Relaxed structures: amorphous SiO2/HfO2 with an oxide layer of 75% Gd and 25% Ta

Each slab has the added oxide between SiO2 below and HfO2 above. Learned potentials melted, quenched and relaxed it. DFT then relaxed only its middle, for up to 12 steps.

A slab (Gd6Hf24O110Si24Ta2), relaxed in r2SCAN:
166
Lattice="10.5 0 0 0 10.5 0 0 0 30" pbc="T T F"
O 2.996 5.014 5.319
O 5.366 3.873 5.72
O 5.246 6.572 5.66
Si 4.455 5.193 6.022
O 0.257 4.085 6.284
O 7.318 8.254 6.255
Si 1.819 4.564 6.387
O 7.016 1.911 6.459
O 10.146 8.079 6.609
Si 5.887 7.631 6.745
O 3.101 0.407 6.841
O 2.465 3.141 6.908
Si 5.922 2.995 6.98
O 4.772 8.794 6.998
O 1.563 6.036 7.051
Si 8.675 8.676 7.093
O 8.685 10.321 7.141
O 2.119 8.527 7.427
Si 8.118 1.306 7.493
Si 0.922 7.451 7.49
Si 3.167 1.871 7.589
O 9.255 2.443 7.604
Si 3.418 9.474 7.574
O 4.739 2.2 7.737
Si 10.026 3.853 7.737
O 4.248 5.209 7.68
O 6.521 4.073 8.071
O 9.201 5.213 8.138
O 6.17 6.789 8.118
O 8.483 7.932 8.518
Si 5.619 5.339 8.591
O 7.323 1.287 8.908
O 0.644 3.569 8.891
O 2.486 1.594 9.044
Si 9.276 6.598 9.037
O 0.328 7.123 8.983
O 3.622 9.763 9.176
Si 1.582 2.686 9.887
O 1.055 10.058 9.979
O 5.373 5.195 10.151
Si 2.607 9.777 10.404
Si 7.579 1.301 10.522
O 8.808 6.409 10.566
O 9.016 0.569 10.746
O 2.515 3.77 10.658
O 0.932 1.849 11.132
O 7.763 2.785 11.128
Si 10.348 10.242 11.077
O 9.829 8.741 11.235
O 3.166 0.603 11.336
O 6.295 0.667 11.317
O 2.697 8.582 11.457
Si 5.4 5.326 11.767
Si 9.102 7.448 11.803
O 9.541 4.291 12.243
Si 2.733 3.919 12.256
O 6.858 4.872 12.349
O 5.098 6.786 12.271
Si 1.91 1.102 12.433
Si 7.995 3.707 12.441
O 4.268 4.327 12.434
Ta 4.889 0.464 12.646
O 0.639 10.482 12.559
O 10.396 6.785 12.659
O 7.898 7.773 12.741
O 1.66 4.993 12.862
Si 0.072 5.207 13.045
O 2.374 2.544 13.074
Gd 1.923 8.433 13.407
O 2.817 0.139 13.636
O 5.483 9.598 13.654
O 4.991 1.75 13.864
O 7.923 3.067 13.902
Gd 6.136 7.541 13.945
O 10.162 5.123 14.64
O 3.653 7.641 14.566
O 7.817 6.42 15.164
O 10.304 7.71 15.265
Si 9.41 6.333 15.42
Gd 3.554 0.904 15.702
O 1.965 8.966 15.891
Gd 7.996 3.407 15.997
O 5.402 6.805 16.385
Ta 3.619 7.718 16.436
Si 0.51 8.579 16.473
O 9.22 1.745 16.583
O 7.51 8.818 16.581
O 1.891 1.612 16.652
O 4.513 2.941 16.658
O 6.691 1.703 16.789
O 3.039 5.909 16.826
O 9.276 5.872 16.975
O 4.516 9.382 16.965
Hf 8.03 0.186 17.138
O 10.114 9.782 17.065
Hf 4.665 4.804 17.208
Hf 7.315 6.955 17.256
O 6.699 4.826 17.412
O 0.72 7.703 17.805
Gd 0.4 1.773 18.094
Hf 5.443 2.032 18.346
O 6.524 0.133 18.666
O 3.536 7.776 18.666
O 4.06 0.652 18.899
O 9.522 3.76 18.889
O 8.737 7.632 18.852
O 9.001 0.319 18.951
O 4.504 3.907 18.994
Gd 10.36 5.88 18.974
O 6.225 7.424 19.013
Hf 4.986 9.19 19.077
Hf 10.308 9.091 19.188
O 1.202 10.459 19.42
O 1.861 5.408 19.721
O 6.814 2.407 19.833
O 1.805 2.483 19.857
O 0.766 7.739 20.308
Hf 7.681 0.469 20.449
Hf 2.732 0.736 20.432
Hf 8.263 3.692 20.354
Hf 3.076 3.962 20.431
Hf 2.671 7.235 20.389
Hf 7.613 7.662 20.51
O 6.437 9.314 20.735
O 8.709 5.714 20.777
O 3.684 9.232 20.802
O 9.005 9.22 20.917
O 9.082 2.061 21.029
O 3.961 5.767 21.042
O 4.024 2.206 21.058
O 2.64 0.466 22.596
O 7.891 0.466 22.585
O 2.641 3.945 22.594
O 7.892 3.943 22.586
O 2.654 7.455 22.591
O 7.905 7.455 22.581
O 5.169 0.456 22.791
O 10.421 0.457 22.791
O 5.17 3.95 22.79
O 10.422 3.95 22.792
O 5.18 7.454 22.779
O 10.432 7.453 22.782
Hf 4.053 2.204 23.082
Hf 9.305 2.202 23.075
Hf 4.065 5.703 23.073
Hf 9.318 5.701 23.068
Hf 4.065 9.204 23.075
Hf 9.318 9.203 23.067
Hf 1.395 0.454 24.182
Hf 6.648 0.455 24.174
Hf 1.397 3.949 24.181
Hf 6.648 3.95 24.174
Hf 1.403 7.452 24.175
Hf 6.655 7.453 24.167
O 2.699 5.702 24.545
O 7.95 5.702 24.537
O 2.699 9.205 24.547
O 7.95 9.206 24.536
O 0.247 2.202 24.605
O 2.691 2.205 24.563
O 5.5 2.204 24.603
O 7.942 2.204 24.554
O 0.258 5.706 24.599
O 5.51 5.707 24.595
O 0.257 9.2 24.598
O 5.511 9.201 24.597

A slab (Gd6Hf24O110Si24Ta2), relaxed in r2SCAN:
166
Lattice="10.5 0 0 0 10.5 0 0 0 30" pbc="T T F"
O 10.183 8.895 5.418
O 0.717 1.18 5.641
O 9.416 6.224 5.689
O 10.373 3.712 5.767
O 7.665 4.291 6.038
O 4.187 0.811 6.136
Si 0.645 10.102 6.113
O 5.076 3.48 6.181
Si 9.2 7.764 6.184
O 7.568 8.087 6.238
O 2.51 2.918 6.318
Si 9.216 4.729 6.343
O 2.205 9.547 6.269
Si 0.905 2.618 6.444
O 4.89 8.663 6.591
Si 3.995 2.358 6.71
O 5.842 6.102 6.748
Si 6.223 4.49 6.786
Si 3.746 9.859 6.809
Si 6.169 7.696 7.046
O 10.27 10.38 7.446
O 9.73 7.758 7.719
O 9.373 4.705 7.973
O 0.59 2.769 8.064
O 4.166 2.169 8.33
O 6.368 3.982 8.314
O 3.679 10.112 8.429
Si 9.988 9.17 8.46
O 6.127 0.39 8.611
O 6.428 7.874 8.67
Si 10.389 3.931 8.985
Si 4.596 0.791 9.092
O 0.977 9.071 9.08
O 8.571 9.499 9.137
Si 7.393 0.021 9.616
Si 6.322 4.647 9.77
O 4.992 5.642 9.769
O 8.148 1.409 9.897
O 1.061 4.511 9.948
Si 6.016 6.947 9.933
O 9.361 3.518 10.198
O 7.296 5.944 10.16
O 4.537 1.096 10.647
Si 1.414 9.12 10.664
Si 8.123 2.7 10.824
O 6.681 3.462 10.785
O 3.035 9.29 10.82
O 6.836 9.999 11.015
O 5.356 7.872 11.068
O 0.486 10.193 11.446
O 1.21 7.744 11.497
Si 0.851 4.773 11.555
Si 4.153 8.645 11.786
O 10.166 5.768 11.874
O 2.307 5.409 11.985
Si 4.42 0.944 12.241
O 8.37 2.441 12.407
Si 2.065 6.886 12.569
O 7.753 7.648 12.563
O 4.891 9.854 12.614
O 2.937 1.127 12.723
O 0.664 3.586 12.745
O 3.504 7.604 12.831
Ta 7.122 9.311 12.838
O 8.739 10.226 12.941
O 5.505 1.899 12.998
Si 10.366 10.322 12.97
O 0.187 1.252 13.589
Gd 9.478 6.806 13.605
Ta 9.532 3.133 13.733
O 0.31 9.065 13.885
O 3.803 3.782 13.997
O 8.89 4.777 14.145
O 1.46 6.746 14.074
Gd 2.085 2.24 14.31
Si 5.024 2.747 14.32
O 6.663 9.127 14.636
O 6.244 3.534 15.035
O 4.274 1.639 15.247
Gd 3.283 5.51 15.358
O 2.888 9.485 15.421
O 9.855 2.653 15.531
Hf 1.344 8.389 15.55
O 5.624 6.117 15.71
O 9.706 7.415 15.887
O 1.666 4.165 16.267
Si 6.019 4.621 16.266
O 1.768 1.355 16.418
O 2.18 6.931 16.605
Gd 6.391 8.139 16.574
Hf 3.596 0.39 16.663
O 4.545 4.234 16.915
Hf 0.491 2.661 17.182
O 7.261 4.505 17.262
Si 9.621 8.164 17.317
O 0.467 9.102 17.331
O 5.218 9.771 17.267
O 8.31 9.091 17.487
Gd 1.218 5.569 18.061
O 4.246 1.698 18.174
O 9.912 4.197 18.288
O 10.119 1.211 18.521
O 9.773 6.94 18.477
O 2.936 10.193 18.534
O 6.838 6.776 18.602
Hf 3.788 3.556 18.669
O 6.734 1.266 18.824
O 1.728 3.248 18.844
Hf 8.219 5.212 18.831
O 3.182 5.636 19.005
Hf 8.298 0.07 19.114
Hf 1.126 10.219 19.274
Hf 4.971 10.413 19.254
O 6.84 9.39 19.826
O 4.525 8.472 19.902
O 9.746 9.332 19.888
O 5.2 3.692 19.959
O 1.581 8.382 19.997
O 8.098 3.77 20.169
Gd 10.259 2.662 20.366
Hf 3.165 7.055 20.401
Hf 6.385 7.524 20.381
Hf 6.573 2.42 20.488
Hf 10.233 7.523 20.525
O 1.179 0.894 20.828
O 8.418 1.146 20.849
O 1.197 6.105 20.847
O 8.388 6.51 20.758
O 5.075 0.969 20.923
O 4.934 6.256 20.996
O 3.118 7.483 22.549
O 6.623 7.48 22.547
O 10.13 7.485 22.55
O 3.12 2.234 22.55
O 6.619 2.231 22.551
O 10.126 2.236 22.552
O 3.116 4.956 22.747
O 6.619 4.953 22.744
O 10.12 4.956 22.744
O 6.62 10.203 22.744
O 10.122 10.206 22.749
O 3.121 10.206 22.75
Hf 1.371 0.821 23.037
Hf 4.869 0.82 23.035
Hf 8.369 0.818 23.036
Hf 1.369 6.073 23.033
Hf 4.867 6.068 23.029
Hf 8.368 6.068 23.031
Hf 3.116 3.483 24.136
Hf 6.617 3.482 24.136
Hf 10.119 3.485 24.136
Hf 3.12 8.732 24.136
Hf 6.62 8.73 24.134
Hf 10.123 8.734 24.138
O 1.37 2.191 24.509
O 4.868 2.186 24.509
O 8.366 2.187 24.507
O 1.37 7.439 24.509
O 4.871 7.435 24.502
O 8.371 7.437 24.503
O 1.366 4.633 24.562
O 4.868 4.628 24.557
O 8.368 4.629 24.558
O 1.372 9.882 24.566
O 4.872 9.876 24.561
O 8.368 9.878 24.561

A slab (Gd6Hf24O110Si24Ta2), relaxed in r2SCAN:
166
Lattice="10.5 0 0 0 10.5 0 0 0 30" pbc="T T F"
O 1.71 0.561 5.489
O 2.025 3.406 5.616
O 8.828 3.955 5.927
O 2.77 6.049 5.878
O 9.518 6.581 5.868
O 4.935 7.755 5.991
O 2.35 8.626 5.996
O 10.242 9.147 5.962
Si 1.447 2 6.209
O 10.325 1.927 6.332
Si 1.227 9.735 6.332
O 7.623 1.511 6.437
Si 3.375 7.465 6.447
O 7.717 8.217 6.543
Si 2.111 4.739 6.592
Si 8.882 2.516 6.704
Si 9.522 5.212 6.711
Si 9.323 7.994 6.651
Si 6.15 8.318 6.963
O 0.576 4.932 7.09
O 5.924 9.937 7.055
Si 6.875 0.625 7.603
O 2.175 1.933 7.667
O 3.033 4.495 7.888
O 1.116 10.161 7.921
O 8.635 5.38 8.078
O 3.365 7.484 8.072
O 9.944 7.774 8.157
O 8.842 2.826 8.302
O 5.944 7.46 8.343
O 8.086 10.448 8.448
O 5.98 1.523 8.595
Si 1.67 0.915 8.819
Si 8.258 4.146 9.054
Si 4.543 7.228 9.161
O 6.67 3.954 9.277
Si 3.446 4.443 9.417
O 2.996 0.385 9.585
O 4.248 3.081 9.584
Si 5.793 2.667 9.762
O 4.339 5.738 9.769
Si 9.572 7.58 9.791
O 0.967 1.957 9.867
Si 8.567 10.128 9.907
O 8.308 8.551 10.072
O 10.173 10.37 10.063
O 4.426 8.197 10.426
O 8.923 3.714 10.533
O 2.19 4.281 10.455
O 9.055 6.226 10.55
O 0.298 8.075 10.797
Si 1.635 2.872 11.029
O 7.859 0.389 11.136
Si 3.111 0.473 11.191
O 6.002 2.468 11.33
Si 0.405 9.614 11.335
O 1.916 9.975 11.681
O 4.524 10.428 11.678
O 2.802 1.976 11.753
Si 4.771 8.833 11.858
Si 9.427 3.439 12.032
O 0.508 3.133 12.148
O 6.868 5.533 12.111
Si 8.372 6.049 12.065
O 6.305 8.562 12.203
Si 8.585 0.534 12.576
O 10.043 10.285 12.563
O 8.692 2.158 12.826
O 8.565 7.489 12.834
O 9.186 4.823 12.86
Gd 5.881 3.843 13.013
O 3.847 8.33 13.066
Si 7.361 8.439 13.393
O 7.844 10.076 13.706
O 4.452 5.118 14.198
O 4.274 0.259 14.474
O 1.615 9.473 14.53
O 6.876 7.973 14.83
Ta 3.398 9.188 14.752
O 6.312 2.957 15.015
O 10.087 2.524 15.725
Gd 0.93 0.661 15.784
O 2.315 2.473 15.848
Ta 4.412 5.897 15.834
O 4.123 7.752 15.827
Gd 4.576 1.758 16.04
Gd 7.69 9.453 16.184
Gd 8.086 3.364 16.279
Hf 1.002 3.878 16.282
O 2.718 5.204 16.423
O 9.727 4.968 16.645
O 6.036 5.34 16.639
O 2.884 10.405 16.675
O 6.176 0.294 16.803
O 9.704 10.191 16.768
O 0.997 3.741 18.235
O 7.848 4.046 18.38
O 0.928 0.981 18.49
O 4.451 1.443 18.476
O 7.996 1.456 18.496
O 4.568 4.033 18.491
O 0.772 6.524 18.547
O 4.553 6.655 18.499
O 7.804 9.341 18.456
O 7.959 6.58 18.554
Hf 2.88 0.099 18.673
Hf 9.533 0.121 18.727
Hf 9.604 5.328 18.668
O 4.531 9.406 18.664
Gd 2.722 5.297 18.76
Hf 6.165 5.305 18.774
Hf 6.152 0.067 18.867
O 2.363 8.996 19.729
O 9.822 9.021 19.909
Hf 0.97 2.553 20.009
Hf 4.472 7.929 20.037
Hf 7.924 7.924 20.049
Hf 4.461 2.76 20.067
Hf 7.952 2.757 20.073
O 9.747 3.814 20.089
Hf 0.891 7.733 20.12
O 2.633 3.702 20.287
O 6.242 3.871 20.321
O 6.24 9.065 20.363
O 2.711 1.227 20.464
O 6.201 1.341 20.487
O 9.687 1.297 20.497
O 9.619 6.536 20.545
O 6.186 6.566 20.487
O 2.716 6.632 20.563
O 0.932 2.445 22.163
O 4.438 2.441 22.169
O 7.938 2.448 22.174
O 0.937 7.691 22.159
O 4.446 7.689 22.164
O 7.953 7.696 22.168
O 0.942 5.162 22.361
O 4.443 5.162 22.365
O 7.942 5.168 22.371
O 0.939 10.417 22.353
O 4.445 10.414 22.356
O 7.943 10.418 22.363
Hf 2.691 1.029 22.642
Hf 9.691 1.036 22.648
Hf 2.692 6.275 22.646
Hf 6.193 1.032 22.655
Hf 6.193 6.28 22.653
Hf 9.695 6.284 22.65
Hf 0.943 8.944 23.743
Hf 4.444 8.943 23.747
Hf 0.938 3.692 23.753
Hf 4.439 3.691 23.756
Hf 7.94 3.698 23.761
Hf 7.948 8.946 23.753
O 2.683 2.395 24.117
O 6.186 2.398 24.13
O 9.691 2.403 24.126
O 2.692 7.648 24.112
O 6.198 7.649 24.123
O 9.702 7.652 24.125
O 2.69 4.839 24.18
O 6.187 4.841 24.185
O 9.692 4.846 24.181
O 2.694 10.089 24.167
O 6.193 10.089 24.177
O 9.696 10.096 24.175

A slab (Gd6Hf24O110Si24Ta2), relaxed in r2SCAN:
166
Lattice="10.5 0 0 0 10.5 0 0 0 29" pbc="T T F"
O 8.546 9.016 5.006
O 9.991 1.163 5.203
O 8.214 6.169 5.235
O 1.482 3.083 5.631
O 9.409 3.753 5.648
O 6.736 4.058 5.831
Si 7.879 7.685 5.769
Si 9.007 10.452 5.757
O 2.165 5.665 5.915
O 6.249 7.796 5.924
O 7.59 0.715 5.974
Si 10.462 2.546 5.992
Si 8.198 4.75 6.078
O 3.49 7.952 6.218
O 4.088 3.887 6.252
Si 2.477 4.132 6.399
O 5.176 10.099 6.44
Si 4.969 8.501 6.662
Si 2.273 7.023 6.813
Si 5.566 3.624 6.88
O 0.841 7.789 6.862
Si 6.334 0.602 6.992
O 9.816 9.944 7.082
O 5.664 2.043 7.193
O 8.616 7.689 7.207
O 10.492 2.224 7.574
Si 10.016 8.405 7.583
O 8.33 4.993 7.695
O 2.137 4.033 7.984
O 5.89 4.426 8.279
O 2.608 6.528 8.338
O 4.992 8.235 8.251
O 6.987 0.029 8.357
Si 7.31 4.896 8.959
Si 0.23 1.818 9.078
O 10.239 8.463 9.14
O 1.734 1.175 9.212
O 4.427 0.861 9.335
Si 2.679 4.869 9.347
O 9.242 1.231 9.448
Si 5.925 0.204 9.705
O 7.838 3.562 9.765
Si 3.14 1.727 9.908
O 3.308 3.352 9.928
O 7.473 6.213 9.873
Gd 3.721 8.044 9.962
O 0.274 2.988 10.204
Si 8.154 2.092 10.326
O 1.397 5.256 10.309
O 6.774 1.298 10.545
O 3.836 5.718 10.538
Si 0.136 8.582 10.683
O 5.584 9.501 10.75
O 1.674 8.251 10.886
Si 0.311 4.329 11.014
O 9.437 5.104 11.191
Si 8.477 6.397 11.158
O 9.394 7.693 11.348
O 10.299 10.062 11.281
O 2.98 1.254 11.455
O 8.861 1.951 11.82
Si 4.073 6.004 12.156
O 4.414 7.566 12.17
Si 9.583 0.535 12.312
O 6.954 3.534 12.443
O 7.437 6.33 12.408
O 0.747 4.028 12.618
O 5.213 1.11 12.915
Si 3.59 1.189 12.933
O 0.371 1.245 13.088
Si 6.855 4.959 13.086
O 5.19 5.213 13.1
O 2.809 5.613 13.146
Gd 5.484 9.343 13.067
O 8.396 10.415 13.208
Si 1.269 5.318 13.526
O 0.263 6.545 13.494
O 3.241 10.201 13.573
Gd 7.135 1.793 13.729
O 3.011 2.5 13.754
Ta 0.958 2.428 14.364
O 7.629 4.876 14.515
Hf 10.137 7.771 14.928
O 6.489 10.224 14.949
O 1.406 4.462 14.96
O 0.411 9.606 15.032
Gd 4.048 4.175 15.08
O 8.109 7.858 15.347
O 4.117 8.226 15.332
Hf 2.531 9.517 15.395
O 1.74 1.177 15.477
O 9.954 2.206 15.501
O 5.656 2.603 15.452
O 1.525 7.472 15.729
O 5.59 5.661 15.829
O 4.036 0.259 16.131
O 9.732 6.09 16.12
Hf 7.61 5.932 16.159
Hf 7.246 9.396 16.486
Hf 0.082 0.551 16.64
Hf 4.528 7.031 16.787
Ta 4.946 1.601 16.909
O 3.161 5.506 16.94
Hf 1.055 5.815 16.875
O 3.5 2.926 17.041
O 9.02 9.961 16.972
O 1.788 9.994 17.349
O 6.44 7.678 17.387
O 6.582 0.67 17.635
O 7.751 4.583 17.624
O 1.252 4.308 18.204
O 0.74 7.099 18.323
O 0.455 1.43 18.454
O 3.866 7.893 18.494
Hf 3.475 4.183 18.716
O 4.296 0.584 18.767
O 5.275 2.861 18.836
O 5.121 5.421 18.805
Hf 2.338 0.614 18.949
Hf 6.777 4.266 19.253
Hf 2.167 7.618 19.437
Hf 6.165 0.876 19.626
Gd 0.254 3.235 19.685
Gd 5.891 7.551 19.68
O 2.467 2.564 19.876
O 6.892 9.555 19.913
O 7.598 2.425 19.952
O 2.676 5.788 19.989
O 7.465 5.975 20.043
O 2.244 9.522 20.059
O 4.107 0.693 21.581
O 9.359 0.695 21.59
O 4.106 4.197 21.583
O 9.356 4.198 21.59
O 4.108 7.695 21.582
O 9.359 7.694 21.589
O 1.579 0.7 21.781
O 6.831 0.702 21.781
O 1.578 4.2 21.778
O 6.83 4.201 21.781
O 1.58 7.699 21.78
O 6.832 7.701 21.783
Hf 2.693 2.451 22.066
Hf 7.945 2.451 22.073
Hf 2.695 5.95 22.066
Hf 7.946 5.951 22.075
Hf 2.696 9.45 22.067
Hf 7.947 9.451 22.074
Hf 0.111 0.699 23.173
Hf 5.358 0.699 23.167
Hf 0.111 4.199 23.172
Hf 5.359 4.199 23.167
Hf 0.111 7.699 23.172
Hf 5.359 7.7 23.168
O 4.064 2.448 23.537
O 9.315 2.451 23.546
O 4.066 5.951 23.538
O 9.316 5.951 23.548
O 4.065 9.447 23.539
O 9.317 9.447 23.547
O 1.257 2.451 23.594
O 6.505 2.45 23.595
O 1.259 5.949 23.593
O 6.505 5.949 23.595
O 1.258 9.451 23.593
O 6.505 9.452 23.594

A slab (Gd6Hf24O110Si24Ta2), relaxed in r2SCAN:
166
Lattice="10.5 0 0 0 10.5 0 0 0 30" pbc="T T F"
O 1.194 2.421 5.434
O 9.444 0.815 5.794
O 1.853 4.984 5.817
O 3.773 2.955 5.859
O 1.628 7.661 5.912
O 3.962 6.274 6.138
O 5.391 8.342 6.068
O 7.312 9.922 6.093
O 5.031 0.62 6.208
Si 2.246 3.444 6.152
O 1.341 10.381 6.213
Si 0.433 1.247 6.256
O 9.752 8.802 6.382
Si 2.404 6.354 6.507
O 6.418 5.698 6.639
Si 8.786 10.09 6.645
Si 0.856 8.887 6.65
Si 5.823 9.786 6.682
Si 4.861 2.137 6.766
O 6.269 3.005 6.778
Si 5.295 6.881 6.782
Si 6.443 4.4 7.631
O 0.125 1.775 7.759
O 2.088 3.343 7.751
O 2.34 6.485 8.136
O 1.108 8.76 8.248
O 4.353 1.982 8.318
O 5.719 9.681 8.31
O 8.699 10.322 8.261
O 5.27 7.155 8.384
O 5.158 4.375 8.627
Si 0.986 2.712 8.739
O 7.704 4.504 8.662
Si 1.553 7.498 9.149
Si 5.941 8.342 9.239
Si 4.494 3.141 9.41
O 0.121 3.906 9.387
O 7.503 8.375 9.639
O 0.373 6.613 9.79
Si 8.304 9.835 9.768
O 1.477 1.692 9.904
O 3.153 3.762 10.046
O 7.277 0.46 10.304
Si 7.756 4.446 10.32
Si 0.111 5.147 10.421
O 2.48 8.043 10.369
O 5.011 8.665 10.544
O 5.374 2.466 10.554
O 9.526 9.597 10.808
O 7.861 2.928 10.868
O 6.404 5.156 10.935
O 9.068 5.21 10.916
Si 6.738 1.756 11.105
Si 3.546 8.981 11.146
O 3.026 0.015 11.209
Si 1.871 1.174 11.384
O 1.287 4.833 11.528
Si 2.689 3.99 11.574
O 0.611 0.602 12.207
O 2.447 2.497 12.2
O 3.917 4.836 12.238
Si 5.517 5.193 12.294
Si 10.066 9.819 12.369
O 6.365 1.373 12.58
O 3.72 8.519 12.741
O 5.66 6.699 12.851
O 0.471 8.626 13.021
O 6.187 4.161 13.337
O 8.838 10.036 13.384
Si 5.031 7.945 13.651
O 6.2 8.97 14.047
O 8.519 5.22 14.099
O 1.15 5.716 14.253
Gd 1.959 7.784 14.336
Gd 6.396 0.752 14.542
Si 7.283 4.167 14.508
O 7.91 2.718 14.798
O 4.169 7.463 14.939
Ta 10.085 5.459 15.123
Gd 8.255 8.707 15.079
O 6.598 4.745 15.858
O 9.93 7.172 15.94
O 4.436 10.334 15.879
O 7.993 0.11 16.021
O 10.327 4.01 16.229
O 5.697 2.047 16.293
O 1.928 8.173 16.539
O 6.861 7.684 16.621
Gd 8.638 2.035 16.775
O 3.646 3.302 16.78
Gd 4.542 8.274 16.987
Ta 4.121 1.238 17.094
O 2.183 1.303 17.279
Hf 5.538 3.947 17.283
Gd 1.612 3.625 17.615
Hf 0.441 7.699 17.774
O 7.209 3.033 18.177
O 4.907 5.635 18.186
O 9.142 8.948 18.177
O 10.312 2.315 18.295
O 1.493 5.952 18.301
O 3.789 10.149 18.424
Hf 7.56 7.692 18.451
O 9.442 6.38 18.562
O 5.982 8.924 18.738
O 4.84 2.238 18.828
O 0.883 9.302 19.021
Hf 1.965 0.467 19.163
O 1.966 2.537 19.63
O 7.115 5.996 19.606
O 3.483 7.398 19.916
O 8.6 0.995 20.007
Hf 7.056 2.385 20.035
Hf 10.227 2.556 20.242
Hf 5.109 5.957 20.154
Hf 1.973 6.111 20.212
Hf 9.598 9.582 20.159
Hf 4.798 9.511 20.267
O 8.541 3.746 20.424
O 3.359 4.635 20.38
Hf 9.009 5.896 20.412
Hf 3.824 2.636 20.515
O 8.497 7.972 20.505
O 3.301 0.589 20.648
O 0.492 4.476 20.73
O 0.518 0.663 20.77
O 5.928 0.715 20.794
O 5.756 3.902 20.778
O 0.563 7.415 20.797
O 5.72 7.765 20.929
O 4.566 2.444 22.431
O 9.817 2.445 22.429
O 4.565 5.947 22.429
O 9.815 5.947 22.428
O 4.565 9.444 22.428
O 9.816 9.447 22.427
O 1.845 2.438 22.625
O 7.094 2.439 22.626
O 1.844 5.937 22.625
O 7.094 5.937 22.627
O 1.844 9.438 22.625
O 7.094 9.438 22.624
Hf 0.731 0.688 22.914
Hf 5.981 0.687 22.913
Hf 0.731 4.188 22.913
Hf 5.981 4.189 22.914
Hf 0.732 7.688 22.911
Hf 5.981 7.688 22.913
Hf 3.317 2.437 24.015
Hf 8.568 2.438 24.015
Hf 3.316 5.937 24.014
Hf 8.568 5.938 24.013
Hf 3.317 9.436 24.013
Hf 8.567 9.438 24.014
O 2.172 0.687 24.439
O 4.613 0.69 24.385
O 7.422 0.688 24.438
O 9.863 0.693 24.387
O 2.171 4.187 24.439
O 4.612 4.192 24.386
O 7.422 4.188 24.442
O 9.863 4.193 24.383
O 2.172 7.686 24.437
O 4.612 7.692 24.386
O 7.423 7.688 24.439
O 9.863 7.693 24.384
